Relaxed point defects in SnO2 (Pbca)

Each is one defect in a periodic cell, named by the atoms that it adds and removes. Nearby atoms may have rearranged, and its site needn't be the most stable one. Unless it was free, the lattice is the bulk crystal's, which may come from another functional.

One O vacancy (O63Sn32, charge +1, atomic moments summing to 0.7 μB), loosely relaxed in r2SCAN:
95
Lattice="9.6329 -5.7396 0 -9.6329 -5.7396 0 0 -5.7396 -10.9637" pbc="T T T"
O 2.167 -15.088 -10.781
O -7.095 -12.196 -10.797
O 2.529 -12.207 -10.775
O 2.279 -9.324 -10.791
Sn -1.256 -12.057 -10.2
Sn -3.596 -9.228 -10.188
Sn 6.081 -9.181 -10.184
Sn -1.341 -6.401 -10.177
O 4.667 -13.47 -10.016
O -4.946 -13.449 -10.029
O 0.127 -10.577 -10.023
O -0.156 -13.508 -9.211
O 4.975 -10.585 -9.178
O -4.716 -10.577 -9.147
O -0.114 -7.675 -9.147
Sn 1.321 -14.862 -8.951
Sn -6.07 -12.088 -8.999
Sn 3.587 -12.041 -9.003
Sn 1.258 -9.199 -8.999
O -2.254 -12.172 -8.398
O -2.554 -9.305 -8.406
O 7.082 -9.305 -8.391
O -2.274 -6.45 -8.361
O -7.447 -10.825 -8.12
O 2.269 -10.783 -8.061
O 2.557 -7.918 -8.051
O 2.579 -13.619 -8.028
Sn -1.261 -13.759 -7.454
Sn -3.561 -10.89 -7.446
Sn 6.071 -10.876 -7.433
Sn -1.247 -8.037 -7.422
O 4.699 -12.366 -7.281
O -9.528 -9.546 -7.341
O 0.131 -9.519 -7.29
O 4.686 -6.633 -7.279
O -0.105 -12.397 -6.437
O -4.677 -9.506 -6.421
O 4.949 -9.493 -6.425
O -0.132 -6.644 -6.408
Sn 1.27 -10.896 -6.262
Sn 3.565 -8.011 -6.251
Sn 1.243 -5.159 -6.262
Sn -6.034 -8.007 -6.239
O -2.541 -10.789 -5.658
O -2.258 -7.918 -5.638
O 7.387 -7.918 -5.644
O -2.552 -5.034 -5.645
O 2.579 -12.17 -5.315
O -7.386 -9.289 -5.349
O 2.258 -9.295 -5.323
O 2.56 -6.422 -5.313
Sn -1.239 -12.07 -4.717
Sn -3.545 -9.213 -4.704
Sn 6.069 -9.192 -4.704
Sn -1.26 -6.32 -4.699
O 0.137 -10.583 -4.55
O -4.927 -7.725 -4.523
O 4.687 -7.711 -4.531
O 0.123 -4.826 -4.547
O -4.675 -10.585 -3.682
O -0.132 -7.704 -3.676
O 9.531 -7.685 -3.669
O -4.678 -4.843 -3.688
Sn 1.244 -9.178 -3.539
Sn -6.045 -6.335 -3.526
Sn 3.573 -6.325 -3.513
Sn 1.265 -3.457 -3.528
O -2.54 -9.308 -2.909
O -2.263 -6.431 -2.906
O 7.392 -6.427 -2.903
O -2.563 -3.555 -2.902
O 2.276 -10.776 -2.614
O -7.085 -7.899 -2.572
O 2.549 -7.909 -2.569
O 2.267 -5.038 -2.573
Sn -1.252 -8.017 -1.963
Sn -3.568 -5.149 -1.97
Sn 6.082 -5.146 -1.969
Sn -1.25 -2.282 -1.986
O 0.14 -9.514 -1.784
O -4.953 -6.632 -1.793
O 4.691 -6.629 -1.785
O 0.148 -3.737 -1.791
O -0.135 -6.621 -0.952
Sn 1.306 -10.927 -0.854
O -4.737 -3.793 -0.933
O 4.966 -3.775 -0.936
O -0.145 -0.841 -0.868
Sn -6.059 -8.04 -0.786
Sn 3.555 -8.014 -0.781
Sn 1.255 -5.149 -0.778
O -2.261 -7.903 -0.172
O -2.576 -5.044 -0.169
O 7.13 -5.01 -0.163
O -2.285 -2.192 -0.189

One Sn vacancy (O64Sn31, charge -4), loosely relaxed in r2SCAN:
95
Lattice="9.6329 -5.7396 0 -9.6329 -5.7396 0 0 -5.7396 -10.9637" pbc="T T T"
O -7.098 -12.184 -10.834
O 2.572 -12.168 -10.793
O 2.302 -9.322 -10.756
O 2.22 -15.03 -10.75
Sn -1.216 -12.111 -10.199
Sn -3.527 -9.224 -10.21
Sn 6.045 -9.203 -10.218
Sn -1.266 -6.343 -10.195
O -4.953 -13.447 -10.053
O 0.085 -16.334 -10.002
O 4.688 -13.497 -9.997
O 0.15 -10.603 -10.014
O -0.104 -13.484 -9.207
O -4.572 -10.658 -9.227
O 4.908 -10.611 -9.203
O -0.159 -7.77 -9.225
Sn -6.072 -12.067 -9.005
Sn 3.536 -12.116 -8.973
Sn 1.263 -9.202 -8.979
Sn 1.218 -15.094 -8.775
O -2.329 -6.448 -8.451
O -2.231 -12.17 -8.399
O -2.529 -9.302 -8.402
O 7.006 -9.277 -8.429
O -7.21 -10.761 -8.149
O 2.251 -10.808 -8.053
O 2.613 -7.971 -8.072
O 2.52 -13.646 -8.016
Sn -1.234 -13.774 -7.466
Sn -3.553 -10.891 -7.454
Sn 6.025 -10.877 -7.468
Sn -1.249 -8.001 -7.436
O 4.66 -12.382 -7.265
O 0.129 -9.534 -7.295
O 4.719 -6.643 -7.287
O -9.613 -9.492 -7.191
O -4.64 -9.473 -6.454
O -0.119 -6.684 -6.533
O -0.137 -12.331 -6.439
O 4.906 -9.47 -6.443
Sn 1.259 -10.882 -6.246
Sn -6.123 -8.076 -6.225
Sn 3.524 -7.927 -6.197
O -2.556 -10.79 -5.651
O 7.37 -7.899 -5.666
O -2.605 -5.07 -5.699
O -2.249 -7.927 -5.621
O 2.56 -12.148 -5.304
O 2.289 -9.351 -5.295
O -7.273 -9.291 -5.214
O 2.501 -6.566 -5.148
Sn -1.054 -6.253 -4.857
Sn -1.248 -12.074 -4.72
Sn -3.555 -9.169 -4.714
Sn 6.088 -9.224 -4.741
O 0.112 -10.559 -4.534
O -4.923 -7.683 -4.543
O 4.775 -7.721 -4.501
O -0.276 -4.639 -4.17
O -4.669 -10.582 -3.688
O -0.086 -7.7 -3.704
O 9.549 -7.644 -3.675
O -4.698 -4.845 -3.687
Sn 1.234 -3.533 -3.627
Sn 1.27 -9.186 -3.521
Sn -6.079 -6.345 -3.51
Sn 3.56 -6.345 -3.513
O -2.27 -6.446 -2.985
O -2.551 -9.306 -2.909
O 7.38 -6.423 -2.916
O -2.609 -3.504 -2.879
O 2.245 -10.79 -2.559
O -7.076 -7.926 -2.576
O 2.58 -7.962 -2.521
O 2.263 -5.06 -2.544
Sn -1.258 -7.968 -2.036
Sn -3.526 -5.165 -2.008
Sn 6.067 -5.156 -1.985
Sn -1.211 -2.277 -1.997
O 0.116 -9.474 -1.804
O -4.934 -6.631 -1.793
O 4.677 -6.634 -1.771
O 0.235 -3.638 -1.71
O -0.124 -6.607 -0.981
O 4.935 -3.756 -0.973
O -0.162 -0.836 -0.963
O -4.68 -3.799 -0.939
Sn -6.099 -8.013 -0.795
Sn 1.265 -5.124 -0.776
Sn 1.236 -10.837 -0.742
Sn 3.551 -8.057 -0.738
O -2.261 -7.92 -0.208
O -2.496 -5.053 -0.208
O 7.048 -5.057 -0.181
O -2.266 -2.177 -0.204

One Sn vacancy (O64Sn31, charge -3, atomic moments summing to 0.8 μB), loosely relaxed in r2SCAN:
95
Lattice="9.6329 -5.7396 0 -9.6329 -5.7396 0 0 -5.7396 -10.9637" pbc="T T T"
O 2.221 -15.028 -10.762
O -7.091 -12.184 -10.833
O 2.569 -12.166 -10.794
O 2.285 -9.314 -10.771
Sn -1.215 -12.113 -10.194
Sn -3.532 -9.224 -10.211
Sn 6.049 -9.205 -10.211
Sn -1.268 -6.342 -10.196
O 0.088 -16.333 -9.991
O -4.948 -13.451 -10.047
O 4.685 -13.494 -9.998
O 0.15 -10.608 -10.009
O -0.112 -13.512 -9.178
O -4.578 -10.653 -9.223
O 4.915 -10.607 -9.196
O -0.157 -7.759 -9.21
Sn -6.073 -12.065 -9.004
Sn 3.536 -12.109 -8.979
Sn 1.266 -9.198 -8.983
Sn 1.252 -15.082 -8.813
O -2.232 -12.171 -8.4
O -2.529 -9.305 -8.402
O 7.035 -9.297 -8.418
O -2.311 -6.439 -8.429
O -7.218 -10.758 -8.146
O 2.247 -10.805 -8.053
O 2.608 -7.965 -8.073
O 2.513 -13.639 -8.015
Sn -1.254 -13.765 -7.458
Sn -3.558 -10.891 -7.454
Sn 6.016 -10.881 -7.46
Sn -1.26 -8.003 -7.45
O 4.657 -12.385 -7.268
O 0.143 -9.496 -7.27
O 4.718 -6.643 -7.288
O 0.031 -3.788 -7.161
O -4.639 -9.471 -6.453
O -0.123 -6.633 -6.52
O -0.128 -12.347 -6.442
O 4.913 -9.469 -6.441
Sn 1.266 -10.883 -6.244
Sn -6.117 -8.074 -6.228
Sn 3.525 -7.93 -6.205
O -2.55 -10.788 -5.656
O 7.376 -7.905 -5.66
O -2.602 -5.072 -5.694
O -2.233 -7.924 -5.627
O 2.562 -12.152 -5.302
O -7.335 -9.277 -5.268
O 2.294 -9.35 -5.294
O 2.501 -6.554 -5.166
Sn -1.11 -6.268 -4.81
Sn -1.245 -12.071 -4.717
Sn -3.555 -9.177 -4.716
Sn 6.08 -9.22 -4.734
O 0.115 -10.561 -4.541
O -4.923 -7.691 -4.544
O 4.768 -7.716 -4.506
O -0.262 -4.627 -4.23
O -4.676 -10.578 -3.69
O -0.089 -7.7 -3.707
O 9.548 -7.644 -3.673
O -4.692 -4.849 -3.687
Sn 1.251 -3.509 -3.621
Sn 1.275 -9.192 -3.52
Sn -6.074 -6.344 -3.51
Sn 3.554 -6.344 -3.518
O -2.259 -6.443 -2.97
O -2.551 -9.304 -2.913
O 7.378 -6.422 -2.917
O -2.598 -3.515 -2.887
O 2.248 -10.794 -2.56
O -7.071 -7.93 -2.578
O 2.251 -5.057 -2.559
O 2.575 -7.957 -2.527
Sn -1.252 -7.984 -2.021
Sn -3.531 -5.159 -1.998
Sn 6.06 -5.155 -1.985
Sn -1.219 -2.274 -1.996
O 0.119 -9.486 -1.809
O -4.929 -6.635 -1.797
O 4.673 -6.631 -1.778
O 0.205 -3.674 -1.747
O -0.119 -6.621 -0.968
O 4.939 -3.757 -0.967
O -0.154 -0.846 -0.955
O -4.68 -3.792 -0.941
Sn -6.09 -8.013 -0.792
Sn 1.264 -5.128 -0.78
Sn 1.242 -10.846 -0.744
Sn 3.553 -8.05 -0.746
O -2.252 -7.928 -0.196
O -2.499 -5.057 -0.203
O 7.051 -5.057 -0.18
O -2.264 -2.178 -0.198

One interstitial O atom (O65Sn32, charge -2), loosely relaxed in r2SCAN:
97
Lattice="9.6329 -5.7396 0 -9.6329 -5.7396 0 0 -5.7396 -10.9637" pbc="T T T"
O 2.265 -15.012 -10.76
O -7.075 -12.175 -10.759
O 2.595 -12.149 -10.79
O 2.289 -9.284 -10.805
Sn -1.214 -12.079 -10.195
Sn -3.556 -9.209 -10.18
Sn 6.095 -9.183 -10.194
Sn -1.251 -6.344 -10.167
O -4.887 -13.415 -10.065
O 0.154 -10.578 -10.058
O 0.113 -16.309 -9.992
O 4.719 -13.439 -10.022
O -0.098 -13.443 -9.153
O -4.692 -10.587 -9.156
O 4.979 -10.578 -9.168
O -0.101 -7.708 -9.153
Sn 1.269 -14.947 -8.971
Sn -6.05 -12.101 -8.985
Sn 3.589 -12.065 -8.983
Sn 1.265 -9.227 -8.988
O -2.271 -12.185 -8.419
O -2.582 -9.299 -8.382
O 7.128 -9.306 -8.401
O -2.269 -6.467 -8.387
O 2.62 -13.696 -8.095
O -7.382 -10.819 -8.054
O 2.624 -7.968 -8.135
O 2.294 -10.788 -8.024
Sn -1.226 -13.727 -7.431
Sn -3.567 -10.912 -7.436
Sn 6.095 -10.88 -7.441
O 0.009 -9.678 -7.411
Sn -1.212 -8.063 -7.435
O 4.684 -6.663 -7.259
O 4.671 -12.338 -7.241
O -9.455 -9.46 -7.235
O 4.992 -9.454 -6.456
O -0.173 -6.57 -6.471
O -0.161 -12.297 -6.448
O -4.667 -9.498 -6.433
Sn -6.082 -8.06 -6.257
Sn 1.356 -10.822 -6.157
Sn 3.478 -8.078 -6.218
Sn 1.275 -5.173 -6.238
O 1.604 -8.657 -5.711
O -2.5 -5.025 -5.671
O -2.569 -10.772 -5.638
O -2.233 -7.916 -5.645
O 7.375 -7.898 -5.642
O 2.297 -12.536 -5.335
O -7.298 -9.417 -5.288
O 2.678 -6.327 -5.321
Sn -1.23 -12.044 -4.719
O 2.89 -10.27 -4.72
Sn -3.568 -9.161 -4.703
Sn 6.087 -9.198 -4.704
Sn -1.219 -6.335 -4.697
O -4.95 -7.675 -4.558
O 0.138 -10.585 -4.492
O 4.65 -7.767 -4.508
O 0.15 -4.841 -4.522
O -4.656 -10.569 -3.681
O -0.076 -7.705 -3.683
O 9.499 -7.714 -3.695
O -4.468 -4.94 -3.701
Sn 1.4 -9.217 -3.606
Sn -6.128 -6.186 -3.633
Sn 3.593 -6.305 -3.513
Sn 1.292 -3.419 -3.543
O -2.542 -9.276 -2.911
O -2.184 -6.43 -2.878
O 7.398 -6.406 -2.907
O -2.532 -3.53 -2.882
O -7.069 -7.866 -2.604
O 2.572 -7.873 -2.555
O 2.304 -5.011 -2.569
O 2.327 -10.766 -2.377
Sn -1.168 -8.031 -1.987
Sn -3.525 -5.176 -1.952
Sn 6.096 -5.125 -1.968
Sn -1.231 -2.266 -1.968
O -4.952 -6.615 -1.853
O 0.185 -9.502 -1.833
O 4.719 -6.623 -1.792
O 0.166 -3.743 -1.811
O -0.073 -6.633 -0.938
O -4.668 -3.765 -0.938
O 4.963 -3.748 -0.947
O -0.132 -0.888 -0.919
Sn -6.054 -7.968 -0.817
Sn 3.58 -8.015 -0.77
Sn 1.292 -5.125 -0.793
Sn 1.247 -10.868 -0.732
O -2.202 -7.93 -0.181
O -2.54 -5.059 -0.151
O 7.089 -5.049 -0.161
O -2.239 -2.192 -0.155

One interstitial O atom (O65Sn32, charge -1, atomic moments summing to 0.9 μB), loosely relaxed in r2SCAN:
97
Lattice="9.6329 -5.7396 0 -9.6329 -5.7396 0 0 -5.7396 -10.9637" pbc="T T T"
O 2.272 -15.029 -10.775
O -7.068 -12.179 -10.778
O 2.582 -12.161 -10.783
O 2.289 -9.296 -10.797
Sn -1.221 -12.073 -10.192
Sn -3.553 -9.207 -10.193
Sn 6.091 -9.191 -10.191
Sn -1.246 -6.343 -10.173
O -4.898 -13.427 -10.056
O 0.127 -16.321 -9.999
O 4.711 -13.447 -10.017
O 0.155 -10.581 -10.038
O -0.101 -13.448 -9.157
O -4.679 -10.577 -9.162
O 4.972 -10.585 -9.166
O -0.104 -7.715 -9.155
Sn 1.271 -14.945 -8.984
Sn -6.044 -12.079 -9.004
Sn 3.585 -12.07 -8.981
Sn 1.274 -9.216 -8.988
O -2.249 -12.175 -8.406
O -2.561 -9.295 -8.394
O 7.114 -9.305 -8.398
O -2.249 -6.451 -8.378
O 2.596 -13.678 -8.07
O -7.364 -10.801 -8.059
O 2.614 -7.934 -8.111
O 2.298 -10.779 -8.015
Sn -1.23 -13.742 -7.44
Sn -3.546 -10.892 -7.447
Sn 6.091 -10.883 -7.444
O 0.056 -9.633 -7.366
Sn -1.219 -8.051 -7.44
O -9.477 -9.491 -7.262
O 4.719 -6.65 -7.293
O 4.677 -12.347 -7.244
O 4.99 -9.454 -6.455
O -0.135 -12.34 -6.431
O -4.658 -9.504 -6.427
O -0.115 -6.629 -6.434
Sn -6.062 -8.058 -6.253
Sn 1.316 -10.868 -6.194
Sn 3.556 -8.007 -6.249
Sn 1.277 -5.156 -6.25
O -2.522 -5.043 -5.659
O -2.552 -10.779 -5.643
O 1.678 -8.625 -5.646
O -2.23 -7.92 -5.647
O 7.383 -7.908 -5.645
O 2.388 -12.448 -5.292
O -7.336 -9.364 -5.304
O 2.704 -6.292 -5.34
O 2.81 -10.107 -4.834
Sn -1.234 -12.058 -4.712
Sn -3.552 -9.178 -4.697
Sn 6.084 -9.204 -4.708
Sn -1.222 -6.34 -4.697
O 0.131 -10.567 -4.524
O -4.93 -7.689 -4.549
O 4.678 -7.738 -4.522
O 0.146 -4.846 -4.532
O -4.655 -10.571 -3.674
O -0.093 -7.709 -3.665
O 9.507 -7.714 -3.688
O -4.576 -4.899 -3.695
Sn -6.112 -6.251 -3.589
Sn 1.336 -9.216 -3.543
Sn 3.592 -6.309 -3.511
Sn 1.281 -3.44 -3.532
O -2.532 -9.293 -2.906
O -2.218 -6.436 -2.894
O 7.392 -6.423 -2.909
O -2.541 -3.553 -2.899
O -7.063 -7.902 -2.59
O 2.579 -7.896 -2.567
O 2.287 -5.032 -2.568
O 2.284 -10.802 -2.454
Sn -1.198 -8.027 -1.969
Sn -3.544 -5.172 -1.962
Sn 6.096 -5.137 -1.962
Sn -1.237 -2.276 -1.968
O 0.169 -9.505 -1.805
O -4.953 -6.625 -1.839
O 4.711 -6.625 -1.79
O 0.154 -3.756 -1.806
O -0.091 -6.631 -0.938
O -4.672 -3.765 -0.946
O 4.967 -3.758 -0.944
O -0.129 -0.896 -0.926
Sn -6.05 -7.996 -0.803
Sn 3.579 -8.014 -0.769
Sn 1.283 -5.134 -0.781
Sn 1.254 -10.885 -0.74
O -2.217 -7.925 -0.171
O -2.541 -5.057 -0.164
O 7.092 -5.051 -0.159
O -2.244 -2.186 -0.163

One interstitial Sn atom (O64Sn33, charge +4), loosely relaxed in r2SCAN:
97
Lattice="9.6329 -5.7396 0 -9.6329 -5.7396 0 0 -5.7396 -10.9637" pbc="T T T"
O -7.064 -12.118 -10.82
O 2.6 -12.13 -10.776
O 2.246 -9.245 -10.819
O 2.325 -14.94 -10.706
Sn -1.234 -12.04 -10.198
Sn -3.545 -9.152 -10.18
Sn 6.065 -9.165 -10.202
Sn -1.308 -6.255 -10.119
O 0.118 -16.317 -10.017
O -4.957 -13.434 -10.024
O 4.735 -13.399 -9.975
O 0.157 -10.564 -10.008
O -0.115 -13.441 -9.192
O -4.691 -10.57 -9.226
O 4.949 -10.568 -9.183
O -0.147 -7.668 -9.213
Sn -6.067 -12.05 -9.005
Sn 3.562 -12.026 -8.966
Sn 1.245 -9.15 -9.005
Sn 1.267 -14.887 -8.937
O -2.257 -12.171 -8.421
O -2.542 -9.301 -8.424
O 7.082 -9.323 -8.425
O -2.324 -6.443 -8.384
O -7.36 -10.752 -8.065
O 2.521 -7.866 -8.052
O 2.513 -13.582 -8.005
O 2.26 -10.735 -8.034
Sn -1.258 -13.771 -7.519
Sn -3.587 -10.882 -7.532
Sn 6.034 -10.87 -7.458
Sn -1.277 -8.013 -7.475
O -9.505 -9.497 -7.267
O 0.111 -9.479 -7.273
O 4.678 -6.62 -7.294
O 4.588 -12.305 -7.186
O -4.676 -9.518 -6.459
O -0.164 -6.647 -6.458
O -0.169 -12.35 -6.405
O 4.891 -9.524 -6.419
Sn 1.218 -10.874 -6.303
Sn -6.079 -8.098 -6.291
Sn 3.559 -8.01 -6.282
Sn 1.24 -5.216 -6.308
O -2.534 -10.712 -5.768
O 7.305 -7.942 -5.761
O -2.282 -7.909 -5.682
O -2.594 -5.045 -5.666
O -7.365 -9.367 -5.33
O 2.213 -9.326 -5.31
O 2.527 -6.48 -5.278
O 2.372 -12.197 -5.04
Sn -1.496 -12.102 -4.851
Sn -3.523 -9.21 -4.749
Sn 6.065 -9.204 -4.749
Sn -1.312 -6.338 -4.747
O -4.93 -7.763 -4.611
O 4.72 -7.704 -4.577
O 0.109 -4.914 -4.584
O 0.129 -10.733 -4.361
O -0.167 -2.119 -3.847
O -4.624 -10.583 -3.724
O -0.171 -7.693 -3.713
Sn -5.763 -6.329 -3.586
O -4.647 -4.744 -3.624
Sn 1.311 -8.987 -3.533
Sn 3.65 -6.331 -3.538
Sn 1.286 -3.706 -3.55
Sn 1.019 -12.158 -3.212
O -2.494 -9.319 -2.951
O 7.423 -6.462 -2.953
O -2.515 -3.587 -2.964
O -2.299 -6.44 -2.932
O -7.163 -7.837 -2.666
O 2.339 -10.78 -2.581
O 2.649 -7.885 -2.546
O 2.342 -5.079 -2.524
Sn -1.254 -7.996 -1.966
Sn 6.107 -5.109 -1.982
Sn -1.309 -2.353 -1.961
Sn -3.498 -5.12 -1.916
O 0.245 -9.438 -1.821
O -4.905 -6.641 -1.799
O 4.773 -6.615 -1.817
O 0.176 -3.733 -1.826
O 0.098 -0.791 -1.378
O -0.123 -6.594 -0.967
O 4.958 -3.728 -0.976
O -4.634 -3.706 -0.945
Sn -6.063 -7.991 -0.761
Sn 3.647 -7.931 -0.739
Sn 1.28 -5.14 -0.736
Sn 1.341 -10.706 -0.638
O -2.264 -7.87 -0.185
O 7.136 -4.991 -0.209
O -2.477 -4.949 -0.175
O -2.185 -2.08 -0.181

One interstitial Sn atom (O64Sn33, charge +2), loosely relaxed in r2SCAN:
97
Lattice="9.6329 -5.7396 0 -9.6329 -5.7396 0 0 -5.7396 -10.9637" pbc="T T T"
O 2.297 -15.046 -10.78
O -7.1 -12.185 -10.766
O 2.565 -12.179 -10.805
O 2.288 -9.365 -10.747
Sn 6.11 -9.135 -10.293
Sn -1.234 -12.034 -10.213
Sn -3.561 -9.186 -10.188
Sn -1.219 -6.347 -10.242
O 0.135 -16.329 -9.981
O -4.937 -13.453 -9.977
O 4.702 -13.431 -10.002
O 0.157 -10.588 -9.989
O -0.059 -13.401 -9.211
O -4.67 -10.572 -9.156
O 5.005 -10.542 -9.215
O -0.131 -7.734 -9.19
Sn 1.27 -14.919 -9.02
Sn -6.063 -12.03 -8.991
Sn 3.586 -12.009 -9.045
Sn 1.264 -9.181 -8.992
O 7.176 -9.136 -8.506
O -2.212 -6.45 -8.468
O -2.173 -12.114 -8.388
O -2.572 -9.286 -8.383
O 2.565 -13.588 -8.09
O -7.307 -10.694 -8.001
O 2.354 -10.724 -8.02
O 2.523 -7.849 -8.046
Sn 6.332 -10.734 -7.706
Sn -1.128 -13.648 -7.481
Sn -3.524 -10.909 -7.458
Sn -1.256 -8.038 -7.471
O 4.806 -12.366 -7.263
O -9.5 -9.483 -7.303
O 0.147 -9.485 -7.269
O 4.728 -6.663 -7.29
O -0.195 -6.614 -6.458
O 0.004 -12.378 -6.368
O -4.667 -9.558 -6.393
O 4.94 -9.577 -6.392
Sn 1.274 -10.821 -6.265
Sn -6.165 -8.263 -6.347
Sn 3.532 -7.959 -6.267
Sn 1.204 -5.166 -6.28
O -2.503 -10.786 -5.656
O -2.31 -7.897 -5.679
O 7.464 -7.869 -5.704
O -2.76 -5.141 -5.601
Sn 4.812 -11.453 -5.484
O 2.768 -12.059 -5.359
O -7.441 -9.33 -5.256
O 2.335 -9.308 -5.283
O 2.514 -6.417 -5.304
Sn -1.184 -12.029 -4.681
Sn -3.515 -9.236 -4.696
Sn -1.261 -6.376 -4.7
Sn 6.188 -8.933 -4.615
O -4.924 -7.609 -4.577
O 4.688 -7.638 -4.571
O 0.01 -4.817 -4.596
O 0.204 -10.572 -4.511
O -4.713 -10.53 -3.67
O -0.126 -7.708 -3.694
O 9.524 -7.711 -3.658
O -4.798 -4.832 -3.692
Sn 1.275 -9.159 -3.491
Sn 3.543 -6.289 -3.504
Sn 1.148 -3.552 -3.481
Sn -6.312 -6.479 -3.247
O 7.324 -6.506 -2.963
O -2.505 -9.349 -2.916
O -2.336 -6.476 -2.941
O -2.547 -3.612 -2.873
O 2.598 -7.92 -2.581
O 2.184 -5.095 -2.578
O 2.217 -10.764 -2.501
O -7.151 -8.077 -2.452
Sn -1.246 -8.017 -1.972
Sn 6.082 -5.167 -1.971
Sn -3.57 -5.191 -1.92
Sn -1.251 -2.281 -1.943
O 0.151 -9.464 -1.772
O 4.689 -6.626 -1.806
O 0.076 -3.798 -1.753
O -4.984 -6.662 -1.74
O -0.14 -6.611 -0.973
O -4.683 -3.768 -0.958
O 4.956 -3.75 -0.978
O -0.117 -0.872 -0.981
Sn 3.581 -8.012 -0.773
Sn 1.237 -10.854 -0.72
Sn -6.088 -8.068 -0.664
Sn 1.25 -5.165 -0.75
O -2.268 -7.839 -0.213
O -2.55 -5.022 -0.158
O 7.121 -5.017 -0.195
O -2.278 -2.155 -0.184

One interstitial Sn atom (O64Sn33, charge +3, atomic moments summing to 0.8 μB), loosely relaxed in r2SCAN:
97
Lattice="9.6329 -5.7396 0 -9.6329 -5.7396 0 0 -5.7396 -10.9637" pbc="T T T"
O 2.297 -15.044 -10.779
O -7.096 -12.182 -10.771
O 2.567 -12.177 -10.801
O 2.284 -9.361 -10.75
Sn 6.108 -9.134 -10.292
Sn -1.232 -12.035 -10.212
Sn -3.561 -9.187 -10.188
Sn -1.218 -6.347 -10.242
O 0.136 -16.328 -9.983
O -4.936 -13.451 -9.981
O 4.7 -13.432 -10.001
O 0.156 -10.587 -9.99
O -0.053 -13.399 -9.205
O -4.67 -10.571 -9.152
O 5.004 -10.542 -9.204
O -0.134 -7.731 -9.186
Sn 1.27 -14.921 -9.02
Sn -6.061 -12.031 -8.993
Sn 3.586 -12.01 -9.042
Sn 1.262 -9.18 -8.994
O 7.174 -9.134 -8.501
O -2.211 -6.443 -8.461
O -2.17 -12.113 -8.385
O -2.576 -9.282 -8.38
O 2.573 -13.591 -8.074
O -7.307 -10.696 -7.998
O 2.354 -10.728 -8.016
O 2.526 -7.853 -8.046
Sn 6.335 -10.73 -7.707
Sn -1.125 -13.646 -7.48
Sn -3.524 -10.909 -7.459
Sn -1.256 -8.039 -7.47
O 4.806 -12.363 -7.256
O -9.502 -9.485 -7.304
O 0.146 -9.486 -7.272
O 4.728 -6.664 -7.29
O -0.195 -6.618 -6.454
O 0.006 -12.38 -6.361
O -4.666 -9.555 -6.387
O 4.946 -9.582 -6.385
Sn 1.27 -10.819 -6.265
Sn -6.161 -8.266 -6.339
Sn 3.528 -7.955 -6.268
Sn 1.201 -5.167 -6.282
O -2.502 -10.789 -5.658
O -2.311 -7.898 -5.675
O 7.465 -7.877 -5.701
O -2.765 -5.148 -5.613
Sn 4.811 -11.46 -5.481
O 2.771 -12.055 -5.348
O -7.444 -9.324 -5.259
O 2.335 -9.307 -5.288
O 2.516 -6.413 -5.302
Sn -1.183 -12.03 -4.678
Sn -3.511 -9.242 -4.694
Sn -1.256 -6.38 -4.698
Sn 6.181 -8.932 -4.62
O -4.929 -7.611 -4.581
O 4.686 -7.641 -4.576
O 0.009 -4.817 -4.601
O 0.207 -10.573 -4.512
O -4.712 -10.531 -3.671
O -0.126 -7.71 -3.691
O 9.523 -7.711 -3.657
O -4.794 -4.832 -3.701
Sn 1.275 -9.159 -3.493
Sn 3.543 -6.289 -3.503
Sn 1.143 -3.554 -3.481
Sn -6.312 -6.475 -3.254
O 7.324 -6.504 -2.964
O -2.507 -9.345 -2.917
O -2.336 -6.472 -2.946
O -2.554 -3.61 -2.887
O 2.598 -7.92 -2.584
O 2.185 -5.091 -2.579
O 2.222 -10.765 -2.507
O -7.149 -8.072 -2.459
Sn -1.243 -8.017 -1.97
Sn 6.081 -5.166 -1.969
Sn -3.569 -5.19 -1.921
Sn -1.252 -2.279 -1.943
O 0.153 -9.467 -1.777
O -4.985 -6.66 -1.754
O 4.688 -6.627 -1.81
O 0.071 -3.8 -1.757
O -0.139 -6.612 -0.971
O -4.682 -3.768 -0.96
O 4.955 -3.751 -0.976
O -0.117 -0.872 -0.981
Sn 3.581 -8.012 -0.774
Sn 1.249 -5.164 -0.75
Sn 1.237 -10.853 -0.722
Sn -6.087 -8.068 -0.665
O -2.266 -7.841 -0.212
O -2.551 -5.024 -0.161
O 7.115 -5.018 -0.192
O -2.278 -2.156 -0.184
